Relaxed point defects in BiSe2 (C2/m)

Each is one defect in a periodic cell, named by the atoms that it adds and removes. Nearby atoms may have rearranged, and its site needn't be the most stable one. Unless it was free, the lattice is the bulk crystal's, which may come from another functional.

Se in place of one Bi atom (Bi15Se33, charge -2, atomic moments summing to 0.7 μB), loosely relaxed in r2SCAN+rVV10:
48
Lattice="-8.3748 -6.2449 -0.041 0.9845 -6.2449 9.5811 -7.3902 4.1632 9.5401" pbc="T T T"
Se -8.506 -6.078 2.578
Se -7.351 -4.129 3.285
Se -4.875 -6.438 4.484
Se -4.842 -2.332 4.477
Se -10.901 -4.27 5.066
Se -2.572 -1.691 5.058
Bi -6.326 -0.161 5.698
Bi -6.434 -4.457 5.938
Bi -6.458 -8.412 6.056
Se -8.506 -6.434 6.209
Se -8.373 -2.142 6.234
Se -0.106 -4.228 6.339
Se -3.573 -8.376 8.042
Se -3.664 -4.221 8.011
Se -11.987 -2.096 7.953
Se -3.72 -0.006 7.999
Bi -10.042 -8.276 8.387
Bi -10.07 -4.248 8.503
Bi -1.695 -6.233 8.638
Bi -10.017 -0.089 8.648
Se -6.35 -10.283 9.001
Se -6.349 -6.101 9.025
Se -6.36 -1.906 9.019
Se -6.331 2.177 9.05
Se -8.518 -10.296 9.996
Se -8.498 -6.352 10.046
Se -8.478 -2.26 10.081
Se -8.436 2.034 10.147
Bi -4.768 -4.061 10.546
Bi -13.225 -2.034 10.451
Bi -4.7 -8.221 10.555
Bi -4.729 0.059 10.587
Se -11.152 -8.246 11.03
Se -11.172 -4.079 11.05
Se -2.836 -6.138 11.147
Se -11.165 0.098 11.124
Se -6.44 -6.238 12.806
Se -14.616 -4.378 12.937
Se -6.45 -2.071 12.86
Bi -8.637 -8.417 13.358
Bi -8.432 -4.104 13.371
Bi -8.602 0.336 13.397
Se -12.219 -6.229 13.974
Se -3.794 -4.188 13.969
Se -9.958 -6.289 14.748
Se -10.018 -1.959 14.746
Bi -5.306 -2.143 15.328
Se -7.372 -4.213 15.865

Se in place of one Bi atom (Bi15Se33, charge -4, atomic moments summing to 0.6 μB), loosely relaxed in r2SCAN+rVV10:
48
Lattice="-8.3748 -6.2449 -0.041 0.9845 -6.2449 9.5811 -7.3902 4.1632 9.5401" pbc="T T T"
Se -8.405 -5.986 2.609
Se -7.336 -4.023 3.275
Se -4.92 -6.44 4.507
Se -4.789 -2.344 4.486
Se -10.872 -4.297 5.046
Se -2.497 -1.728 5.011
Bi -6.289 -0.179 5.684
Bi -6.426 -4.42 6.021
Bi -6.465 -8.41 6.108
Se -8.466 -6.391 6.178
Se -8.333 -2.175 6.238
Se -0.12 -4.267 6.351
Se -3.772 0.023 7.929
Se -3.562 -8.354 8.049
Se -3.641 -4.226 8.021
Se -12.054 -2.079 7.962
Bi -10.016 -8.255 8.361
Bi -10.152 -4.193 8.464
Bi -10.058 -0.094 8.608
Bi -1.66 -6.209 8.691
Se -6.356 -10.262 9.009
Se -6.316 -6.099 9.013
Se -6.389 -1.944 9.016
Se -6.356 2.257 9.076
Se -8.596 -10.196 9.958
Se -8.493 -6.317 10.012
Se -8.537 -2.255 10.077
Se -8.454 1.975 10.181
Bi -4.768 -4.047 10.548
Bi -4.756 0.06 10.523
Bi -4.696 -8.241 10.569
Bi -13.35 -2.004 10.552
Se -11.162 -8.204 11.002
Se -11.207 -4.104 11.027
Se -11.145 0.132 11.123
Se -2.837 -6.123 11.164
Se -6.44 -6.269 12.792
Se -6.491 -2.166 12.845
Se -14.494 -4.656 12.96
Bi -8.606 -8.423 13.319
Bi -8.536 0.27 13.338
Bi -8.491 -4.208 13.437
Se -12.25 -6.099 13.988
Se -3.773 -4.168 13.972
Se -10.052 -2.015 14.736
Se -9.911 -6.381 14.813
Bi -5.31 -2.075 15.288
Se -7.326 -4.21 15.884
